Relaxed structures from a DFT study of interstitial H in amorphous InGaZnO4

They can include metastable forms and reference structures, such as a clean host or a free molecule. Learned potentials proposed many of the starting structures, and made any amorphous part.

A periodic cell (Ga24HIn24O96Zn24, charge +1), relaxed in r2SCAN:
169
Lattice="12.855 0 0 0 12.855 0 0 0 12.855" pbc="T T T"
H 0.969 6.561 0.154
O 5.437 7.509 0.194
O 11.363 8.72 0.334
O 0.946 7.492 0.437
O 8.27 7.472 0.464
In 3.067 8.011 0.512
O 3.088 10.038 0.499
O 0.873 4.1 0.93
Zn 4.821 10.838 0.889
In 7.931 11.538 0.942
O 0.324 10.72 1.001
Ga 5.858 0.77 1.131
Zn 8.021 3.333 1.175
Zn 11.274 10.713 1.165
Ga 6.683 8.536 1.289
Ga 10.246 0.963 1.403
In 5.156 5.732 1.351
O 11.151 6.09 1.407
Zn 0.666 0.519 1.483
In 11.72 4.158 1.471
Zn 2.441 3.123 1.581
O 9.967 2.809 1.746
O 4.361 1.724 1.8
Zn 12.219 7.601 1.793
Zn 9.374 6.612 1.883
O 11.706 0.043 1.992
O 6.671 4.513 1.982
O 3.522 6.883 2.147
O 6.103 12.025 2.053
O 2.227 12.266 2.054
O 7.026 1.892 2.163
O 7.923 9.752 2.18
O 5.269 9.426 2.273
O 9.029 12.772 2.352
O 3.767 4.277 2.614
In 1.37 10.545 2.803
O 1.514 1.855 2.87
O 6.331 7.015 2.851
O 10.598 10.478 3.037
In 5.513 3.044 3.107
O 0.285 8.571 3.18
In 3.273 0.666 3.304
O 8.959 5.189 3.304
O 9.966 7.79 3.389
Ga 3.033 5.667 3.506
Ga 9.152 9.415 3.482
Zn 7.943 0.877 3.643
O 11.858 3.837 3.614
Zn 4.696 8.103 3.595
O 1.259 6.07 3.721
In 6.224 10.77 3.719
Zn 10.024 3.046 3.843
Ga 7.17 5.594 3.751
O 2.739 9.325 3.804
Zn 10.991 12.295 3.806
Zn 11.808 9.46 4.232
Ga 1.679 7.872 4.308
O 0.008 11.227 4.363
O 4.301 12.009 4.407
In 0.198 1.955 4.504
O 11.082 1.296 4.571
O 4.375 2.005 4.617
Ga 0.089 4.97 4.63
O 8.472 2.4 4.726
O 6.197 4.317 4.727
O 3.562 6.904 4.811
In 9.904 6.288 4.862
O 8.078 9.839 4.914
O 6.987 12.517 4.908
O 5.391 9.373 5.096
Zn 3.665 10.354 5.217
O 1.126 3.639 5.356
O 7.828 6.66 5.39
O 11.857 6.091 5.548
In 5.238 0.457 5.812
Zn 4.769 3.628 5.879
O 10.99 8.929 5.859
O 10.03 11.907 5.861
O 0.962 0.662 5.958
Ga 0.64 11.744 6.021
O 1.251 8.08 6.08
Zn 8.147 11.502 6.08
In 6.992 8.506 6.204
Zn 10.475 0.955 6.446
O 2.235 10.935 6.395
O 9.572 4.929 6.547
In 7.785 2.889 6.582
O 3.506 4.738 6.688
Zn 12.323 7.729 6.675
Ga 10.729 10.485 6.799
O 5.739 2.258 6.941
Ga 1.921 3.858 7.045
In 3.923 6.791 6.972
Ga 7.992 5.808 7.151
Ga 2.034 9.321 7.202
O 5.982 6.937 7.293
O 8.695 1.152 7.377
O 3.875 9.015 7.41
O 12.371 11.075 7.378
Zn 11.351 5.223 7.528
O 7.136 10.346 7.504
O 11.768 1.881 7.577
O 4.655 12.641 7.683
O 0.562 4.844 7.758
Zn 0.795 1.195 7.899
O 2.45 2.308 7.893
O 7.398 4.308 8.099
O 8.382 7.364 8.089
In 5.101 10.666 8.241
O 11.651 7.039 8.289
O 9.8 10.046 8.307
In 4.4 1.866 8.576
O 2.781 6.859 8.728
O 1.173 9.164 8.767
Zn 6.718 7.289 9.122
In 10.068 8.045 9.147
Ga 8.576 1.085 9.192
Ga 11.413 2.696 9.165
Ga 8.233 10.624 9.182
O 0.984 12.565 9.246
O 11.227 4.518 9.387
In 1.056 5.953 9.409
In 12.672 10.583 9.501
Zn 2.762 12.113 9.656
O 6.919 1.666 9.817
O 3.747 10.549 9.829
O 9.806 2.2 9.922
O 4.749 3.489 9.915
In 2.973 8.643 9.888
O 6.477 11.17 9.892
O 8.949 12.258 9.947
O 0.029 2.129 10.137
In 6.816 3.826 10.147
O 5.353 8.21 10.131
O 4.061 0.681 10.303
O 8.314 9.154 10.41
O 11.324 9.128 10.514
O 6.666 5.928 10.61
O 1.88 4.485 10.705
O 11.815 12.001 10.87
In 6.063 0.044 10.969
Ga 0.272 0.453 10.975
Ga 11.174 5.501 10.957
O 12.693 6.588 11.016
O 9.772 6.708 11.006
Zn 6.358 9.538 11.075
Ga 3.549 3.957 11.236
O 1.063 9.603 11.282
Ga 5.032 6.741 11.362
O 3.201 7.3 11.447
Ga 10.102 12.299 11.426
O 1.936 12.4 11.702
Zn 9.77 2.805 11.769
Ga 12.597 8.348 11.763
In 0.614 3.269 11.868
Zn 8.166 5.977 11.931
Ga 3.279 0.794 12.06
O 8.139 3.944 12.053
O 11.334 4.029 12.121
In 9.584 8.791 12.088
O 4.593 5.071 12.258
O 10.024 0.974 12.435
O 2.897 2.555 12.366
O 0.258 1.337 12.642
Ga 1.614 10.797 12.577
O 7.205 0.395 12.66
O 9.692 10.954 12.694
O 4.663 12.663 12.718
O 6.565 10.082 12.843

A periodic cell (Ga24HIn24O96Zn24, charge +1), relaxed in HSE06:
169
Lattice="12.855 0 0 0 12.855 0 0 0 12.855" pbc="T T T"
H 0.969 6.508 0.103
O 5.436 7.523 0.192
O 11.37 8.653 0.297
O 0.945 7.434 0.387
O 8.274 7.445 0.418
In 3.035 8.003 0.461
O 2.991 10.022 0.594
O 0.833 4.09 0.937
Zn 4.792 10.83 0.887
In 7.952 11.535 0.94
O 0.238 10.94 1.047
Zn 11.237 10.494 1.133
Ga 5.881 0.756 1.151
Zn 8.003 3.355 1.163
Ga 6.684 8.563 1.259
In 5.159 5.762 1.356
O 11.141 6.073 1.445
Zn 0.69 0.504 1.495
Ga 10.28 1.015 1.461
In 11.682 4.146 1.466
Zn 2.411 3.15 1.611
O 9.918 2.857 1.736
O 4.395 1.711 1.814
Zn 12.275 7.53 1.772
Zn 9.368 6.642 1.883
O 6.658 4.532 1.956
O 3.515 6.915 2.115
O 8.009 9.705 2.055
O 6.163 12.024 2.074
O 2.25 12.272 2.106
O 7.029 1.905 2.158
O 11.799 0.482 2.295
O 5.309 9.469 2.284
O 9.071 12.781 2.364
O 3.759 4.305 2.592
O 6.319 7.037 2.848
In 1.353 10.569 2.805
O 1.568 1.883 2.91
O 10.591 10.509 3.008
In 5.515 3.069 3.082
O 0.291 8.58 3.138
In 3.291 0.698 3.314
O 8.93 5.241 3.31
O 9.964 7.824 3.389
Ga 9.135 9.439 3.448
Ga 3.03 5.697 3.473
Zn 7.933 0.889 3.636
O 11.833 3.826 3.587
Zn 4.68 8.138 3.569
O 1.259 6.072 3.718
Ga 7.152 5.625 3.757
O 2.711 9.349 3.799
In 6.175 10.814 3.754
Zn 10.961 12.336 3.831
Zn 9.991 3.042 3.893
Zn 11.79 9.455 4.191
Ga 1.67 7.885 4.304
In 0.121 1.917 4.424
O 12.844 11.206 4.365
O 4.312 12.038 4.418
O 4.417 2.012 4.611
Ga 0.073 4.951 4.59
O 10.992 1.365 4.695
O 8.365 2.458 4.727
O 6.107 4.388 4.667
In 9.913 6.313 4.84
O 3.533 6.939 4.78
O 8.005 9.851 4.837
O 6.987 12.539 4.934
O 5.349 9.395 5.105
Zn 3.628 10.389 5.194
O 1.024 3.598 5.364
O 7.842 6.669 5.42
O 11.871 6.114 5.481
In 5.247 0.484 5.817
O 10.986 8.94 5.829
O 0.892 0.65 5.92
Zn 4.765 3.636 5.862
O 10.032 11.881 5.879
Ga 0.618 11.733 6.015
O 1.245 8.111 6.077
Zn 8.147 11.474 6.064
In 6.948 8.501 6.177
O 2.221 10.946 6.395
Zn 10.484 0.932 6.528
O 9.645 4.947 6.514
In 7.758 2.824 6.623
O 3.452 4.741 6.604
Zn 12.307 7.72 6.636
Ga 10.746 10.466 6.806
In 3.893 6.779 6.915
O 5.709 2.278 6.971
Ga 1.889 3.843 6.999
Ga 8.097 5.78 7.144
Ga 2.016 9.344 7.212
O 5.918 6.979 7.252
O 8.697 1.139 7.426
O 12.39 11.029 7.397
Zn 11.393 5.224 7.53
O 3.853 9.029 7.475
O 7.125 10.324 7.486
O 11.784 1.815 7.657
O 4.665 12.656 7.67
O 0.585 4.85 7.787
Zn 0.81 1.162 7.875
O 2.445 2.308 7.863
O 7.444 4.297 8.082
O 8.357 7.319 8.116
O 11.593 7.056 8.238
In 5.123 10.702 8.227
O 9.771 10.021 8.278
In 4.359 1.855 8.588
O 2.827 6.809 8.7
O 1.252 9.188 8.825
Zn 6.66 7.21 9.069
In 10.043 8.038 9.126
Ga 8.602 1.062 9.241
Ga 11.435 2.67 9.209
Ga 8.248 10.623 9.185
O 1.02 12.554 9.262
O 11.202 4.484 9.366
In 1.158 5.896 9.443
In 12.703 10.568 9.53
Zn 2.78 12.066 9.728
In 3.128 8.61 9.773
O 6.954 1.656 9.853
O 4.76 3.455 9.938
O 3.828 10.541 9.855
O 6.509 11.198 9.87
O 9.847 2.146 9.975
O 8.986 12.236 9.971
In 6.824 3.8 10.134
O 5.385 8.187 10.133
O 0.058 2.134 10.177
O 4.082 0.674 10.326
O 8.322 9.162 10.411
O 11.312 9.105 10.483
O 6.646 5.888 10.594
O 1.91 4.458 10.761
Ga 11.185 5.478 10.915
O 11.836 12.004 10.858
In 6.073 0.039 10.983
Ga 0.3 0.443 10.97
O 12.708 6.563 10.954
O 9.791 6.69 10.985
Zn 6.372 9.554 11.048
Ga 3.581 3.927 11.277
O 0.975 9.644 11.342
Ga 5.046 6.735 11.372
O 3.221 7.332 11.403
Ga 10.137 12.284 11.452
Ga 12.585 8.309 11.702
O 1.969 12.374 11.718
Zn 9.781 2.778 11.803
In 0.622 3.245 11.899
Zn 8.175 5.952 11.889
O 8.14 3.922 12.019
Ga 3.294 0.781 12.088
O 11.343 4.03 12.11
In 9.572 8.751 12.063
O 4.582 5.093 12.275
O 2.926 2.54 12.399
O 10.082 0.94 12.494
O 0.314 1.302 12.64
Ga 1.55 10.81 12.623
O 7.212 0.371 12.666
O 9.701 10.917 12.684
O 4.678 12.65 12.741
O 6.525 10.104 12.824

A periodic cell (Ga24HIn24O96Zn24, charge +1), relaxed in r2SCAN:
169
Lattice="12.855 0 0 0 12.855 0 0 0 12.855" pbc="T T T"
O 5.499 7.494 0.186
O 11.238 8.616 0.328
O 8.241 7.403 0.424
O 0.822 7.79 0.355
In 2.825 7.917 0.438
O 2.926 10.002 0.658
O 0.878 4.117 0.92
Zn 4.736 10.8 0.896
In 7.976 11.586 0.921
O 0.165 11.086 1.015
Zn 7.904 3.296 1.099
Ga 6.702 8.658 1.099
Zn 11.218 10.422 1.103
Ga 5.87 0.739 1.208
In 11.737 4.135 1.43
In 5.184 5.782 1.407
Zn 0.678 0.472 1.481
Ga 10.3 1.081 1.513
Zn 2.504 3.169 1.526
O 9.867 2.93 1.665
O 11.155 6.035 1.675
Zn 12.385 7.449 1.705
O 4.396 1.684 1.857
Zn 9.393 6.707 1.865
O 8.108 9.684 1.892
O 6.662 4.48 2.034
O 3.47 6.912 2.095
O 6.184 11.98 2.055
O 2.248 12.275 2.118
O 7.077 1.858 2.266
O 5.377 9.416 2.263
O 9.152 12.759 2.357
O 11.813 0.769 2.527
O 3.808 4.301 2.622
O 1.59 1.948 2.721
In 1.413 10.486 2.702
O 10.622 10.491 3
In 5.51 3.019 3.131
O 6.127 6.848 3.108
O 0.311 8.549 3.129
In 3.183 0.711 3.423
O 8.948 5.254 3.402
Ga 2.971 5.681 3.427
O 9.884 7.852 3.4
Ga 9.106 9.491 3.396
O 11.784 3.725 3.602
Zn 4.617 8.152 3.57
Zn 8.083 0.853 3.687
Zn 9.753 3.482 3.675
O 1.195 6.037 3.672
O 2.762 9.327 3.811
In 6.113 10.823 3.767
Zn 11.136 12.205 3.848
Ga 7.154 5.559 3.896
In 0.123 1.937 4.186
Zn 11.817 9.397 4.191
Ga 1.666 7.873 4.301
O 0.084 11.094 4.281
O 4.35 12.034 4.413
Ga 0.03 4.921 4.567
O 4.391 2.058 4.668
O 8.991 2.182 4.837
O 3.439 6.904 4.776
O 7.913 9.84 4.75
O 6.483 4.078 4.884
In 9.924 6.454 4.92
O 7.019 12.578 4.923
O 5.26 9.414 5.13
Zn 3.539 10.461 5.23
O 11.969 0.501 5.296
O 1.728 0.63 5.253
O 1.015 3.554 5.3
O 11.879 6.092 5.512
O 7.834 6.655 5.48
In 5.281 0.494 5.815
O 10.978 8.909 5.839
O 9.904 11.831 5.834
Ga 0.516 11.994 5.847
Zn 4.844 3.64 5.95
H 2.143 1.094 6.007
O 1.237 8.129 6.073
In 6.867 8.48 6.141
Zn 8.068 11.412 6.068
O 2.097 11.094 6.374
Zn 10.478 0.867 6.528
In 7.851 2.883 6.478
O 9.633 4.9 6.489
O 3.471 4.71 6.617
Zn 12.338 7.723 6.684
Ga 10.739 10.492 6.775
Ga 1.888 3.809 6.928
In 3.78 6.827 6.9
O 5.786 2.246 6.992
Ga 8.13 5.757 7.2
O 5.816 7.004 7.241
Ga 1.887 9.49 7.163
O 12.36 11.181 7.32
O 8.728 1.196 7.423
Zn 11.401 5.166 7.489
O 3.724 9.103 7.465
O 7.1 10.293 7.469
O 11.786 1.842 7.69
O 2.418 2.162 7.677
O 4.63 12.649 7.657
O 0.574 4.771 7.76
O 7.452 4.272 8.075
O 8.327 7.32 8.129
O 11.554 7.003 8.216
In 5.063 10.679 8.217
Zn 0.738 1.358 8.304
O 9.798 10.047 8.289
In 4.4 1.802 8.587
O 2.76 6.809 8.697
O 1.111 9.177 8.749
Zn 6.603 7.213 9.038
In 10.033 8.038 9.133
Ga 8.537 1.083 9.22
Ga 11.338 2.678 9.238
Ga 8.23 10.63 9.165
O 1.001 12.563 9.333
O 11.16 4.489 9.351
In 1.089 5.884 9.42
In 12.617 10.599 9.497
O 6.875 1.642 9.832
In 2.999 8.63 9.759
O 6.471 11.212 9.826
Zn 2.745 12.05 9.79
O 4.717 3.465 9.885
O 3.792 10.534 9.901
O 9.783 2.133 10.034
O 8.922 12.261 9.975
In 6.795 3.801 10.099
O 5.329 8.19 10.093
O 0.038 2.115 10.159
O 4.048 0.666 10.348
O 8.271 9.165 10.384
O 11.292 9.098 10.509
O 6.608 5.891 10.568
O 1.906 4.394 10.663
O 11.769 12.043 10.832
Ga 11.153 5.501 10.9
O 12.665 6.571 10.914
In 6.059 0.017 11.015
O 9.73 6.676 10.973
Zn 6.294 9.563 10.983
Ga 0.255 0.428 11.068
O 0.954 9.737 11.241
Ga 3.577 3.948 11.256
Ga 5.017 6.749 11.372
O 3.2 7.326 11.377
Ga 10.086 12.332 11.45
Ga 12.606 8.317 11.755
O 1.927 12.42 11.794
Zn 9.749 2.796 11.861
In 0.625 3.277 11.891
Zn 8.117 5.948 11.884
O 8.083 3.912 12.02
In 9.526 8.772 12.037
Ga 3.3 0.781 12.13
O 11.328 4.046 12.096
O 4.566 5.091 12.294
O 2.921 2.55 12.396
O 10.092 0.962 12.545
Ga 1.509 10.791 12.616
O 9.681 10.947 12.648
O 7.201 0.46 12.694
O 0.185 1.349 12.689
O 6.481 10.171 12.742
O 4.67 12.62 12.764

A periodic cell (Ga24HIn24O96Zn24, charge +1), relaxed in HSE06:
169
Lattice="12.855 0 0 0 12.855 0 0 0 12.855" pbc="T T T"
O 5.552 7.466 0.19
O 0.808 7.732 0.321
O 11.244 8.618 0.309
O 8.269 7.411 0.405
In 2.793 7.912 0.423
O 2.922 9.984 0.65
O 0.852 4.089 0.928
Zn 4.74 10.782 0.882
In 7.98 11.585 0.92
O 0.167 11.074 1.039
Zn 7.884 3.3 1.085
Ga 6.716 8.671 1.075
Zn 11.212 10.418 1.099
Ga 5.866 0.723 1.217
In 11.719 4.146 1.425
In 5.187 5.784 1.411
Zn 0.666 0.473 1.496
Ga 10.286 1.089 1.515
Zn 2.485 3.164 1.543
O 9.863 2.939 1.657
O 11.155 6.034 1.714
Zn 12.392 7.448 1.697
O 4.392 1.662 1.873
Zn 9.395 6.722 1.873
O 8.12 9.683 1.872
O 6.639 4.468 2.023
O 3.468 6.913 2.063
O 6.197 11.97 2.059
O 2.233 12.268 2.14
O 7.055 1.86 2.253
O 5.4 9.413 2.256
O 9.139 12.771 2.352
O 11.8 0.777 2.524
O 3.793 4.303 2.625
O 1.583 1.939 2.746
In 1.399 10.492 2.725
O 10.605 10.496 2.998
In 5.495 3.02 3.118
O 6.088 6.811 3.137
O 0.309 8.549 3.131
In 3.177 0.706 3.426
O 8.923 5.263 3.413
Ga 2.969 5.7 3.406
O 9.86 7.861 3.419
Ga 9.09 9.498 3.391
O 11.779 3.719 3.593
Zn 4.613 8.158 3.554
Zn 8.055 0.857 3.681
Zn 9.74 3.49 3.673
O 1.197 6.038 3.669
O 2.746 9.328 3.804
In 6.096 10.828 3.766
Zn 11.145 12.21 3.84
Ga 7.137 5.557 3.928
In 0.117 1.943 4.199
Zn 11.801 9.4 4.175
Ga 1.658 7.877 4.31
O 0.07 11.098 4.283
O 4.343 12.038 4.415
Ga 0.018 4.926 4.545
O 4.396 2.047 4.658
O 7.891 9.845 4.736
O 8.927 2.212 4.825
O 3.42 6.912 4.765
O 6.457 4.072 4.877
In 9.915 6.448 4.913
O 6.999 12.579 4.932
O 5.257 9.415 5.111
Zn 3.531 10.459 5.22
O 11.967 0.505 5.294
O 1.718 0.63 5.269
O 0.974 3.562 5.317
O 11.875 6.11 5.473
O 7.832 6.659 5.501
In 5.267 0.494 5.812
O 10.988 8.94 5.834
Ga 0.508 11.989 5.849
Zn 4.826 3.628 5.937
O 9.898 11.836 5.868
H 2.135 1.092 6.017
O 1.241 8.136 6.085
In 6.844 8.482 6.129
Zn 8.062 11.404 6.057
O 2.08 11.081 6.357
In 7.815 2.858 6.481
O 9.663 4.927 6.481
Zn 10.498 0.847 6.566
O 3.457 4.714 6.596
Zn 12.323 7.727 6.658
Ga 10.745 10.498 6.79
Ga 1.878 3.819 6.924
In 3.772 6.821 6.875
O 5.762 2.239 7
Ga 8.171 5.748 7.207
O 5.786 7.029 7.222
Ga 1.895 9.492 7.175
O 12.36 11.189 7.342
O 8.74 1.222 7.436
Zn 11.419 5.187 7.499
O 3.736 9.124 7.461
O 7.081 10.284 7.464
O 4.628 12.654 7.648
O 11.808 1.827 7.707
O 2.42 2.178 7.68
O 0.596 4.79 7.789
O 7.464 4.262 8.057
O 11.509 7.028 8.182
O 8.316 7.29 8.161
In 5.076 10.701 8.211
Zn 0.758 1.353 8.329
O 9.771 10.034 8.273
In 4.381 1.797 8.588
O 2.784 6.815 8.682
O 1.17 9.217 8.786
Zn 6.572 7.174 9.017
In 10.019 8.044 9.125
Ga 8.556 1.089 9.229
Ga 11.355 2.673 9.242
Ga 8.238 10.637 9.169
O 11.152 4.477 9.341
In 1.157 5.866 9.447
O 1.025 12.56 9.358
In 12.637 10.597 9.517
In 3.07 8.62 9.731
O 6.488 11.233 9.82
Zn 2.763 12.03 9.829
O 6.905 1.647 9.853
O 4.725 3.439 9.9
O 3.831 10.525 9.896
O 9.814 2.116 10.041
O 8.942 12.264 9.969
In 6.797 3.793 10.086
O 5.35 8.176 10.105
O 0.049 2.118 10.173
O 4.066 0.664 10.354
O 8.286 9.185 10.394
O 11.292 9.096 10.488
O 6.601 5.865 10.56
O 1.923 4.385 10.699
O 11.775 12.052 10.826
Ga 11.171 5.505 10.87
O 12.676 6.578 10.861
In 6.072 0.026 11.016
O 9.751 6.678 10.962
Zn 6.312 9.574 10.965
Ga 0.268 0.422 11.069
Ga 3.596 3.931 11.277
O 0.914 9.758 11.274
Ga 5.032 6.746 11.388
O 3.225 7.35 11.376
Ga 10.096 12.338 11.451
Ga 12.602 8.313 11.736
O 1.946 12.411 11.808
Zn 9.762 2.804 11.855
In 0.625 3.269 11.902
Zn 8.13 5.952 11.856
O 8.087 3.91 12.005
In 9.54 8.774 12.027
Ga 3.311 0.777 12.136
O 11.342 4.065 12.088
O 4.561 5.099 12.3
O 2.942 2.541 12.411
O 10.101 0.964 12.549
Ga 1.506 10.795 12.638
O 9.682 10.954 12.645
O 7.195 0.438 12.698
O 0.218 1.34 12.682
O 6.478 10.171 12.732
O 4.68 12.621 12.764

A periodic cell (Ga24HIn24O96Zn24, charge +1), relaxed in r2SCAN:
169
Lattice="12.855 0 0 0 12.855 0 0 0 12.855" pbc="T T T"
O 5.475 7.5 0.154
O 0.71 7.701 0.264
O 11.154 8.663 0.299
In 2.713 7.826 0.387
O 8.25 7.352 0.53
O 2.747 9.882 0.667
O 0.901 4.003 0.969
In 7.965 11.524 0.986
Zn 7.894 3.328 1.095
Zn 11.262 10.457 1.108
O 0.211 11.242 1.068
Ga 5.885 0.736 1.191
Ga 6.676 8.557 1.247
In 5.13 5.774 1.341
Zn 4.311 11.033 1.323
Zn 0.551 0.419 1.421
In 11.751 4.12 1.422
Ga 10.246 1.088 1.511
Zn 2.54 3.012 1.52
O 9.858 2.949 1.649
O 11.194 6.012 1.731
Zn 12.333 7.492 1.686
O 4.399 1.682 1.843
Zn 9.427 6.663 1.891
O 6.622 4.514 2.011
O 3.416 6.867 2.059
O 2.732 12.021 2.113
O 6.152 11.992 2.064
O 7.081 1.881 2.243
O 5.245 9.482 2.16
O 7.884 9.767 2.305
O 9.135 12.751 2.369
O 11.759 0.78 2.531
O 1.594 1.666 2.626
O 3.766 4.253 2.604
In 1.517 10.442 2.688
O 6.212 6.993 2.89
O 10.653 10.481 3.009
In 5.505 3.026 3.121
O 0.378 8.555 3.076
O 8.925 5.232 3.36
Ga 2.938 5.635 3.409
O 9.939 7.817 3.423
In 3.274 0.618 3.465
Zn 4.605 8.165 3.514
Ga 9.187 9.46 3.546
Zn 9.756 3.472 3.65
O 11.801 3.682 3.596
Zn 8.079 0.871 3.685
O 1.175 6.029 3.713
In 6.269 10.738 3.733
Ga 7.117 5.616 3.777
O 2.812 9.284 3.875
Zn 11.125 12.215 3.869
In 0.172 1.905 4.146
Zn 11.925 9.44 4.17
O 0.178 11.137 4.209
Ga 1.693 7.842 4.304
O 4.465 11.963 4.486
Ga 0.01 4.889 4.58
O 4.441 2.008 4.662
O 3.488 6.848 4.741
O 8.984 2.199 4.825
O 6.414 4.173 4.801
In 9.86 6.391 4.923
O 7.099 12.534 4.9
O 8.103 9.805 4.986
O 5.391 9.323 5.062
O 1.809 0.62 5.234
O 1.071 3.534 5.242
O 12.049 0.494 5.297
Zn 3.668 10.387 5.29
O 7.765 6.672 5.372
O 11.803 5.99 5.558
In 5.386 0.465 5.821
O 11.05 8.961 5.788
O 9.969 11.885 5.803
Ga 0.584 11.984 5.821
Zn 4.881 3.615 5.935
H 2.22 1.084 5.991
O 1.217 8.094 6.061
Zn 8.135 11.452 6.124
In 6.952 8.499 6.224
O 2.14 11.062 6.354
Zn 10.539 0.862 6.533
In 7.955 2.947 6.513
O 9.441 4.86 6.48
O 3.502 4.679 6.612
Zn 12.308 7.702 6.66
Ga 10.772 10.516 6.745
Ga 1.905 3.799 6.902
In 3.85 6.784 6.87
O 5.864 2.243 6.96
Ga 7.889 5.803 7.129
Ga 1.902 9.456 7.133
O 5.895 6.909 7.266
O 12.401 11.186 7.292
O 8.773 1.21 7.431
O 3.773 9.091 7.372
Zn 11.303 5.17 7.48
O 7.084 10.367 7.519
O 11.808 1.867 7.666
O 2.448 2.155 7.655
O 0.58 4.757 7.729
O 4.69 12.661 7.672
O 8.3 7.395 7.997
O 7.381 4.3 8.099
O 11.434 7.011 8.149
O 9.793 10.106 8.237
Zn 0.76 1.379 8.276
In 5.07 10.69 8.26
In 4.451 1.801 8.56
O 2.785 6.806 8.644
O 1.133 9.174 8.731
Zn 6.674 7.285 9.094
In 9.98 8.071 9.134
Ga 8.544 1.091 9.225
Ga 11.347 2.676 9.224
Ga 8.223 10.645 9.158
O 11.118 4.481 9.312
O 0.993 12.577 9.307
In 1.12 5.864 9.385
In 12.595 10.593 9.462
In 2.997 8.609 9.731
O 6.882 1.655 9.837
Zn 2.734 12.066 9.755
O 4.718 3.461 9.865
O 3.738 10.524 9.863
O 6.451 11.162 9.923
O 9.808 2.117 10.039
O 8.888 12.265 10.001
O 0.057 2.139 10.128
In 6.786 3.831 10.109
O 5.327 8.231 10.096
O 4.061 0.654 10.325
O 8.301 9.106 10.264
O 11.26 9.137 10.455
O 6.627 5.931 10.582
O 1.902 4.405 10.675
O 12.633 6.587 10.803
O 11.743 12.068 10.79
Ga 11.129 5.514 10.851
In 6.074 0.027 11.017
Ga 0.246 0.433 11.015
O 9.707 6.681 10.97
Zn 6.338 9.526 11.062
Ga 3.572 3.919 11.233
O 0.865 9.747 11.23
O 3.18 7.287 11.331
Ga 5.013 6.757 11.352
Ga 10.079 12.362 11.465
Ga 12.496 8.318 11.694
O 1.922 12.405 11.777
Zn 9.76 2.825 11.852
In 0.626 3.274 11.888
Zn 8.13 5.961 11.925
O 8.079 3.921 12.019
Ga 3.315 0.746 12.098
O 11.348 4.074 12.075
In 9.32 8.875 12.124
O 4.569 5.072 12.248
O 2.926 2.514 12.363
O 10.092 1.002 12.543
O 0.169 1.339 12.636
Ga 1.453 10.785 12.579
O 7.217 0.403 12.703
O 7.173 9.815 12.71
O 9.735 11.018 12.723
O 4.672 12.581 12.757
